Relaxed structures: P43212 ZnP2(001) on P3221 SiO2(10-11)

4 cells of ZnP2(001) on 3 of SiO2(10-11), with [010] along [1-10-1]; the film is strained by +2.6% and −4.0% in the plane and +0.5% along its normal. The learned potential PET-MAD placed the film on the substrate, for up to three pairs of terminations. DFT then relaxed up to 6 Å on each side of the interface, with the rest of the substrate held and the rest of the film rigid, and the same atoms of each slab alone.

The interface (108 O, 64 P, 54 Si and 32 Zn atoms), relaxed in r2SCAN+rVV10:
258
Lattice="-7.311 -6.8404 0 7.311 -6.8404 0 0 0 50.4" pbc="T T F"
O -4.094 -6.699 6.789
O 0.78 -6.699 6.789
O 5.654 -6.699 6.789
O -1.694 -8.196 6.936
O 3.18 -8.196 6.936
O 0.743 -1.355 6.936
Si -2.732 -6.988 7.399
Si 2.142 -6.988 7.399
Si 7.016 -6.988 7.399
O -3.172 -10.365 7.521
O 1.702 -10.365 7.521
O -0.735 -3.524 7.521
Si -1.994 -9.377 7.979
Si 2.88 -9.377 7.979
Si 0.443 -2.537 7.979
O 0.51 -12.634 8.133
O -1.927 -5.794 8.133
O 2.947 -5.794 8.133
Si 0.67 -11.102 8.527
O -0.741 -10.239 8.543
Si -1.767 -4.262 8.527
Si 3.107 -4.262 8.527
O -3.178 -3.399 8.543
O 1.696 -3.399 8.543
O -2.891 -8.199 8.978
O 1.983 -8.199 8.978
O -0.454 -1.358 8.978
O 1.455 -11.072 9.976
O -0.982 -4.232 9.976
O 3.892 -4.232 9.976
O -3.898 -6.143 10.347
O 0.976 -6.143 10.347
O 5.85 -6.143 10.347
Si -3.702 -7.757 10.368
Si 1.172 -7.757 10.368
Si 6.046 -7.757 10.368
O -5.158 -8.42 10.569
O -0.284 -8.42 10.569
O 4.59 -8.42 10.569
Si -4.792 -4.936 10.986
Si 0.082 -4.936 10.986
Si 4.956 -4.936 10.986
O -2.744 -8.309 11.544
O 2.13 -8.309 11.544
O -0.307 -1.468 11.544
O -1.33 -10.636 11.565
O -3.767 -3.795 11.565
O 1.107 -3.795 11.565
Si -1.305 -9.024 11.691
Si 3.569 -9.024 11.691
Si 1.132 -2.183 11.691
O -5.636 -5.576 12.201
O -0.762 -5.576 12.201
O 4.112 -5.576 12.201
O -0.762 -8.64 13.16
O 4.112 -8.64 13.16
O 1.675 -1.8 13.16
Si 1.132 -12.033 13.67
Si -1.305 -5.192 13.67
Si 3.569 -5.192 13.67
O 1.107 -10.421 13.796
O -1.33 -3.581 13.796
O 3.544 -3.581 13.796
O -0.345 -12.648 13.865
O -2.782 -5.807 13.865
O 2.092 -5.807 13.865
Si -4.701 -9.226 14.341
Si 0.173 -9.226 14.341
Si -2.264 -2.385 14.341
O -5.219 -5.804 14.818
O -0.345 -5.804 14.818
O 4.529 -5.804 14.818
O -3.767 -8.031 14.886
O 1.107 -8.031 14.886
O 5.981 -8.031 14.886
Si -3.742 -6.419 15.013
Si 1.132 -6.419 15.013
Si 6.006 -6.419 15.013
O -0.762 -9.812 15.523
O 4.112 -9.812 15.523
O 1.675 -2.971 15.523
O -0.762 -12.876 16.481
O -3.199 -6.035 16.481
O 1.675 -6.035 16.481
Si -1.305 -9.428 16.991
Si 3.569 -9.428 16.991
Si 1.132 -2.588 16.991
O -6.204 -7.816 17.118
O -1.33 -7.816 17.118
O 3.544 -7.816 17.118
O -2.782 -10.043 17.186
O 2.092 -10.043 17.186
O -0.345 -3.202 17.186
Si 0.173 -13.462 17.663
Si -2.264 -6.621 17.663
Si 2.61 -6.621 17.663
O -0.345 -10.04 18.14
O -2.782 -3.2 18.14
O 2.092 -3.2 18.14
O 1.107 -12.267 18.208
O -1.33 -5.426 18.208
O 3.544 -5.426 18.208
Si 1.132 -10.655 18.334
Si -1.305 -3.814 18.334
Si 3.569 -3.814 18.334
O -3.199 -7.207 18.844
O 1.675 -7.207 18.844
O 6.549 -7.207 18.844
O -3.199 -10.271 19.803
O 1.675 -10.271 19.803
O -0.762 -3.431 19.803
O -1.254 -12.014 20.345
Si -3.736 -6.829 20.319
Si 1.121 -6.82 20.321
Si 6.013 -6.791 20.295
O 4.514 -7.381 20.388
O -3.72 -5.211 20.401
O 1.026 -5.218 20.534
O -5.209 -7.436 20.567
O -0.347 -7.429 20.574
Si -2.193 -10.848 20.935
Si 2.667 -10.842 20.919
Si 0.093 -4.009 21.073
O 2.1 -7.467 21.428
O 3.614 -9.656 21.451
O -1.298 -9.641 21.522
O -2.77 -7.398 21.483
O -0.365 -0.574 21.458
Si 3.604 -8.035 21.552
O 1.049 -2.811 21.568
Si -1.314 -8.039 21.716
Si 1.103 -1.198 21.698
O 1.664 -11.407 22.03
O 4.279 -4.675 22.139
O -0.773 -4.536 22.384
O 4.217 -7.615 22.951
O -5.694 -7.694 23.191
O -0.845 -7.676 23.236
O -3.651 -9.354 23.433
Si 1.105 -11.074 23.485
O -0.266 -11.883 23.648
Si 3.818 -4.118 23.576
O 0.942 -9.487 23.761
O 2.401 -4.871 23.837
Si -1.131 -4.114 23.93
O -1.327 -2.528 23.935
Si -4.614 -8.307 24.239
Si 4.85 -8.23 24.304
Si 0.165 -8.231 24.371
O 2.26 -11.563 24.484
O -2.417 -4.831 24.623
O -3.696 -7.034 24.744
O -2.497 -11.313 24.794
O 1.149 -7.026 24.828
O 5.668 -6.972 24.908
Si -1.15 -12.271 24.987
Si 1.48 -5.455 24.987
O 0.061 -4.635 24.973
Si -3.809 -5.473 25.12
O 3.683 -8.82 25.199
O 2.155 -2.201 25.537
O -0.613 -8.749 25.73
Zn -0.013 -12.108 26.984
Zn -3.978 -8.732 26.985
Zn 3.885 -8.754 27.05
P -1.481 -8.705 27.083
P -4.851 -5.293 27.232
P 2.238 -5.285 27.158
P -1.038 -1.851 27.218
Zn -0.11 -5.108 27.357
P 2.791 -7.034 28.272
P -0.816 -10.377 28.356
P -0.799 -7.057 28.366
P 2.858 -3.594 28.439
P 2.978 -10.401 28.467
P -4.432 -7.008 28.469
P 6.634 -6.952 28.486
P -0.861 -3.428 28.628
P -2.635 -10.879 29.527
P 1.012 -7.463 29.538
Zn 1.033 -9.81 29.739
P -6.231 -7.425 29.672
Zn 4.683 -6.407 29.704
P -2.649 -4.087 29.733
Zn -2.603 -6.429 29.809
Zn 1.064 -2.926 29.868
Zn -2.722 -9.843 31.651
Zn -6.362 -6.364 31.709
Zn 0.938 -6.411 31.65
Zn -2.728 -2.948 31.726
P 0.947 -10.866 31.833
P 4.597 -7.444 31.821
P -2.703 -7.497 31.859
P 0.953 -4.065 31.866
P -0.858 -10.411 33.043
P 2.717 -10.407 33.016
P -4.514 -6.99 33.043
P -0.938 -6.987 33.016
P 2.797 -6.99 33.043
P 6.373 -6.987 33.016
P -0.858 -3.57 33.043
P 2.717 -3.567 33.016
P -0.383 -8.704 34.274
P -4.038 -5.284 34.274
P 3.273 -5.284 34.274
P -0.383 -1.864 34.274
Zn -1.627 -12.115 34.451
Zn -5.282 -8.695 34.451
Zn 2.029 -8.695 34.451
Zn -1.627 -5.275 34.451
Zn -1.631 -8.815 36.26
Zn -5.287 -5.394 36.26
Zn 2.024 -5.394 36.26
Zn -1.631 -1.974 36.26
P -0.393 -12.223 36.438
P -4.048 -8.803 36.438
P 3.263 -8.803 36.438
P -0.393 -5.383 36.438
P -0.88 -10.531 37.671
P 2.714 -10.521 37.695
P -4.535 -7.111 37.671
P -0.941 -7.101 37.695
P 2.776 -7.111 37.671
P 6.37 -7.101 37.695
P -0.88 -3.691 37.671
P 2.714 -3.681 37.695
P 0.936 -10.036 38.858
P -2.719 -6.615 38.858
P 4.592 -6.615 38.858
P 0.936 -3.195 38.858
Zn 0.919 -7.705 39.035
Zn -2.737 -4.284 39.035
Zn 4.574 -4.284 39.035
Zn 0.919 -0.864 39.035
Zn 1 -11.113 40.912
Zn -2.655 -7.693 40.912
Zn 4.656 -7.693 40.912
Zn 1 -4.273 40.912
P -2.669 -10.023 41.067
P -6.325 -6.603 41.067
P 0.986 -6.603 41.067
P -2.669 -3.183 41.067
P 2.865 -10.481 42.238
P -0.79 -7.061 42.238
P 6.521 -7.061 42.238
P 2.865 -3.641 42.238
P -0.89 -10.599 42.28
P -4.545 -7.179 42.28
P 2.765 -7.179 42.28
P -0.89 -3.759 42.28
Zn 0.221 -8.861 43.264
Zn -3.434 -5.441 43.264
Zn 3.877 -5.441 43.264
Zn 0.221 -2.021 43.264
P -1.135 -12.242 43.661
P -4.79 -8.821 43.661
P 2.521 -8.821 43.661
P -1.135 -5.401 43.661

The strained slab of P43212 ZnP2(001) alone (64 P and 32 Zn atoms), relaxed in r2SCAN+rVV10:
96
Lattice="-7.311 -6.8404 0 7.311 -6.8404 0 0 0 30.24" pbc="T T F"
P -1.09 -8.694 6.786
P -4.746 -5.274 6.784
P 2.565 -5.274 6.785
P -1.091 -1.854 6.785
Zn 0.267 -12.07 7.198
Zn 3.923 -8.65 7.197
Zn -3.388 -8.649 7.198
Zn 0.267 -5.229 7.198
P 2.918 -10.461 8.212
P -0.833 -10.329 8.174
P -0.738 -7.04 8.213
P 6.573 -7.041 8.212
P -4.489 -6.907 8.174
P 2.822 -6.908 8.174
P 2.917 -3.62 8.212
P -0.834 -3.487 8.174
P -2.615 -10.886 9.389
P -6.27 -7.465 9.389
P 1.041 -7.465 9.389
P -2.615 -4.045 9.389
Zn 1.054 -9.812 9.544
Zn -2.602 -6.392 9.544
Zn 4.709 -6.392 9.544
Zn 1.053 -2.971 9.544
Zn -2.695 -9.811 11.448
Zn -6.35 -6.39 11.448
Zn 0.961 -6.39 11.448
Zn -2.695 -2.97 11.448
P 0.971 -10.887 11.606
P -2.685 -7.467 11.606
P 4.626 -7.467 11.606
P 0.971 -4.046 11.606
P -0.834 -10.408 12.804
P 2.742 -10.405 12.776
P -4.489 -6.988 12.804
P -0.914 -6.985 12.776
P 2.822 -6.988 12.804
P 6.397 -6.985 12.776
P -0.834 -3.568 12.804
P 2.742 -3.564 12.776
P -0.359 -8.702 14.034
P -4.014 -5.282 14.034
P 3.297 -5.282 14.034
P -0.359 -1.862 14.034
Zn -1.603 -12.113 14.211
Zn -5.258 -8.693 14.211
Zn 2.053 -8.693 14.211
Zn -1.603 -5.272 14.211
Zn -1.607 -8.812 16.02
Zn -5.262 -5.392 16.02
Zn 2.049 -5.392 16.02
Zn -1.607 -1.972 16.02
P -0.368 -12.221 16.198
P -4.024 -8.8 16.198
P 3.287 -8.8 16.198
P -0.368 -5.38 16.198
P -0.855 -10.529 17.431
P -4.511 -7.109 17.431
P 2.8 -7.109 17.431
P -0.855 -3.688 17.431
P 2.739 -10.519 17.455
P -0.917 -7.098 17.455
P 6.394 -7.098 17.455
P 2.739 -3.678 17.455
P 0.961 -10.033 18.618
P -2.695 -6.613 18.618
P 4.616 -6.613 18.618
P 0.961 -3.193 18.618
Zn -2.713 -11.122 18.795
Zn -6.368 -7.702 18.795
Zn 0.943 -7.702 18.795
Zn -2.713 -4.282 18.795
Zn 1.024 -11.111 20.672
Zn -2.631 -7.691 20.672
Zn 4.68 -7.691 20.672
Zn 1.024 -4.27 20.672
P -2.645 -10.021 20.827
P -6.301 -6.601 20.827
P 1.011 -6.601 20.827
P -2.645 -3.18 20.827
P -0.866 -10.597 22.04
P 2.889 -10.479 21.998
P -4.521 -7.177 22.04
P 2.79 -7.177 22.04
P -0.766 -7.058 21.998
P 6.545 -7.058 21.998
P -0.866 -3.756 22.04
P 2.89 -3.638 21.998
Zn 0.245 -8.858 23.025
Zn -3.41 -5.438 23.025
Zn 3.901 -5.438 23.025
Zn 0.245 -2.018 23.025
P -1.11 -12.239 23.422
P -4.766 -8.819 23.422
P 2.545 -8.819 23.422
P -1.111 -5.399 23.422

The interface (108 O, 64 P, 54 Si and 32 Zn atoms), relaxed in r2SCAN+rVV10:
258
Lattice="-7.311 -6.8404 0 7.311 -6.8404 0 0 0 51.84" pbc="T T F"
O -0.618 -11.086 6.674
O -3.055 -4.245 6.674
O 1.819 -4.245 6.674
Si -1.241 -10.576 7.967
Si -3.678 -3.736 7.967
Si 1.196 -3.736 7.967
O -1.223 -8.845 8.166
O 3.651 -8.845 8.166
O 1.214 -2.004 8.166
O -2.802 -10.886 8.354
O 2.072 -10.886 8.354
O -0.365 -4.046 8.354
Si -1.845 -7.809 9.129
Si 3.029 -7.809 9.129
Si 0.592 -0.969 9.129
O -6.16 -6.359 9.225
O -1.286 -6.359 9.225
O 3.588 -6.359 9.225
Si 1.095 -11.535 9.416
O -0.416 -11.012 9.363
Si -1.342 -4.695 9.416
Si 3.532 -4.695 9.416
O -2.853 -4.172 9.363
O 2.021 -4.172 9.363
O -3.141 -8.167 9.972
O 1.733 -8.167 9.972
O -0.704 -1.326 9.972
O 1.631 -11.27 10.924
O -0.806 -4.429 10.924
O 4.068 -4.429 10.924
Si -3.751 -7.775 11.446
Si 1.123 -7.775 11.446
Si 5.997 -7.775 11.446
O -5.261 -8.377 11.541
O -0.387 -8.377 11.541
O 4.487 -8.377 11.541
O -3.767 -6.181 11.549
O 1.107 -6.181 11.549
O 5.981 -6.181 11.549
Si -4.716 -4.979 12.075
Si 0.158 -4.979 12.075
Si 5.032 -4.979 12.075
O -1.33 -10.636 12.62
O -2.799 -8.429 12.561
O 2.075 -8.429 12.561
O -3.767 -3.795 12.62
O 1.107 -3.795 12.62
O -0.362 -1.588 12.561
Si -1.305 -9.024 12.747
Si 3.569 -9.024 12.747
Si 1.132 -2.183 12.747
O -5.636 -5.576 13.257
O -0.762 -5.576 13.257
O 4.112 -5.576 13.257
O -0.762 -8.64 14.215
O 4.112 -8.64 14.215
O 1.675 -1.8 14.215
Si 1.132 -12.033 14.725
Si -1.305 -5.192 14.725
Si 3.569 -5.192 14.725
O -0.345 -12.648 14.92
O 1.107 -10.421 14.852
O -2.782 -5.807 14.92
O 2.092 -5.807 14.92
O -1.33 -3.581 14.852
O 3.544 -3.581 14.852
Si -4.701 -9.226 15.397
Si 0.173 -9.226 15.397
Si -2.264 -2.385 15.397
O -3.767 -8.031 15.942
O 1.107 -8.031 15.942
O 5.981 -8.031 15.942
O -5.219 -5.804 15.873
O -0.345 -5.804 15.873
O 4.529 -5.804 15.873
Si -3.742 -6.419 16.068
Si 1.132 -6.419 16.068
Si 6.006 -6.419 16.068
O -0.762 -9.812 16.578
O 4.112 -9.812 16.578
O 1.675 -2.971 16.578
O -0.762 -12.876 17.537
O -3.199 -6.035 17.537
O 1.675 -6.035 17.537
Si -1.305 -9.428 18.047
Si 3.569 -9.428 18.047
Si 1.132 -2.588 18.047
O -2.782 -10.043 18.241
O 2.092 -10.043 18.241
O -6.204 -7.816 18.173
O -1.33 -7.816 18.173
O 3.544 -7.816 18.173
O -0.345 -3.202 18.241
Si 0.173 -13.462 18.718
Si -2.264 -6.621 18.718
Si 2.61 -6.621 18.718
O -0.345 -10.04 19.195
O -2.782 -3.2 19.195
O 2.092 -3.2 19.195
O 1.107 -12.267 19.263
O -1.33 -5.426 19.263
O 3.544 -5.426 19.263
Si 1.132 -10.655 19.39
Si -1.305 -3.814 19.39
Si 3.569 -3.814 19.39
O -3.199 -7.207 19.9
O 1.675 -7.207 19.9
O 6.549 -7.207 19.9
O -3.199 -10.271 20.858
O 1.675 -10.271 20.858
O -0.762 -3.431 20.858
Si 5.901 -6.73 21.283
O -5.357 -7.391 21.377
O 4.434 -7.346 21.351
Si -3.821 -6.84 21.353
Si 1.085 -6.807 21.36
O 1.148 -5.197 21.365
O -1.306 -11.999 21.479
O -3.804 -5.254 21.595
O -0.446 -7.28 21.675
Si 0.202 -4.065 21.99
Si -2.276 -10.815 22.097
Si 2.636 -10.787 22.051
O 3.666 -9.594 22.393
O 1.086 -2.791 22.447
O -1.283 -9.593 22.455
O 2.038 -7.488 22.475
Si 3.549 -7.999 22.555
Si 1.101 -1.216 22.58
O -0.509 -0.586 22.634
O -3.002 -7.581 22.697
Si -1.264 -8.049 22.859
O -0.793 -4.668 23.087
O 1.67 -11.127 23.256
O 4.213 -4.543 23.304
O -5.479 -7.613 23.931
O 4.346 -7.539 23.889
O 1.99 -4.939 24.19
Si 5.877 -7.775 24.265
Si -3.954 -7.93 24.402
O -0.864 -7.751 24.354
O -1.004 -2.435 24.386
Si -1.261 -4.043 24.514
O -3.711 -9.438 24.739
O -2.812 -4.343 24.721
O -0.342 -11.257 24.835
Si 1.189 -10.763 24.773
Si 3.404 -4.288 24.842
O 1.203 -9.196 25.094
O -3.423 -6.774 25.296
O 6.449 -6.858 25.397
Si 1.22 -5.213 25.646
O -0.264 -4.556 25.623
O 2.115 -11.684 25.704
O 4.613 -5.003 25.707
Si 0.103 -8.114 25.8
Si -1.157 -12.144 25.903
O 1.081 -6.792 25.873
Si -3.617 -5.225 25.863
O 2.407 -4.375 26.388
O -3.086 -5.034 27.297
O -0.644 -11.964 27.397
Zn -1.018 -8.454 28.085
P -3.482 -8.467 28.404
P 3.798 -8.546 28.421
P 0.133 -5.117 28.517
Zn 2.505 -5.014 28.504
P 0.427 -11.984 28.671
Zn -4.408 -5.12 28.698
Zn -1.23 -1.792 28.857
P -0.172 -10.158 29.687
P 3.49 -6.8 29.67
P -0.256 -6.872 29.754
P 3.441 -3.319 29.76
P 3.437 -10.128 29.929
P -3.784 -6.937 29.89
P 7.066 -6.792 29.91
P -0.109 -3.491 29.866
P 1.592 -9.717 30.984
P -1.967 -6.401 31.012
P 5.242 -6.277 30.984
P 1.692 -2.934 31.015
Zn -2.03 -10.752 31.1
Zn 1.622 -7.36 31.097
Zn -5.643 -7.455 31.218
Zn -1.999 -4.053 31.211
Zn 1.719 -10.818 33.049
Zn 5.374 -7.397 33.047
Zn -1.913 -7.425 33.079
Zn 1.742 -4.003 33.073
P -1.931 -9.763 33.218
P -5.588 -6.323 33.234
P 1.723 -6.346 33.209
P -1.929 -2.909 33.229
P -0.126 -10.233 34.421
P 3.61 -10.236 34.394
P -3.781 -6.813 34.421
P -0.046 -6.816 34.394
P 3.53 -6.813 34.421
P 7.265 -6.816 34.394
P -0.126 -3.393 34.421
P 3.61 -3.396 34.394
P -0.601 -11.94 35.652
P -4.256 -8.519 35.652
P 3.055 -8.519 35.652
P -0.601 -5.099 35.652
Zn 0.643 -8.529 35.828
Zn -3.013 -5.108 35.828
Zn 4.299 -5.109 35.828
Zn 0.643 -1.688 35.828
Zn 0.647 -11.829 37.638
Zn -3.008 -8.409 37.638
Zn 4.303 -8.409 37.638
Zn 0.647 -4.989 37.638
P -0.591 -8.421 37.816
P -4.247 -5.001 37.816
P 3.064 -5.001 37.816
P -0.591 -1.58 37.816
P -0.104 -10.113 39.049
P -3.76 -6.692 39.049
P 3.551 -6.692 39.049
P -0.104 -3.272 39.049
P -0.043 -13.543 39.073
P -3.698 -10.123 39.073
P 3.613 -10.123 39.073
P -0.043 -6.703 39.073
P -1.92 -10.608 40.236
P -5.576 -7.188 40.236
P 1.735 -7.188 40.236
P -1.92 -3.768 40.236
Zn 1.753 -9.519 40.413
Zn -1.902 -6.099 40.413
Zn 5.409 -6.099 40.413
Zn 1.753 -2.679 40.413
Zn -1.984 -9.531 42.29
Zn -5.64 -6.111 42.29
Zn 1.671 -6.11 42.29
Zn -1.984 -2.69 42.29
P 1.685 -10.621 42.445
P -1.97 -7.2 42.445
P 5.341 -7.2 42.445
P 1.686 -3.78 42.445
P 3.462 -10.163 43.616
P -0.194 -6.743 43.616
P 7.118 -6.743 43.616
P 3.462 -3.322 43.616
P -0.094 -10.045 43.658
P -3.749 -6.624 43.658
P 3.562 -6.624 43.658
P -0.094 -3.204 43.658
Zn -1.205 -11.783 44.642
Zn -4.86 -8.363 44.642
Zn 2.451 -8.363 44.642
Zn -1.205 -4.943 44.642
P 0.151 -8.402 45.039
P -3.505 -4.982 45.039
P 3.807 -4.982 45.039
P 0.151 -1.562 45.039
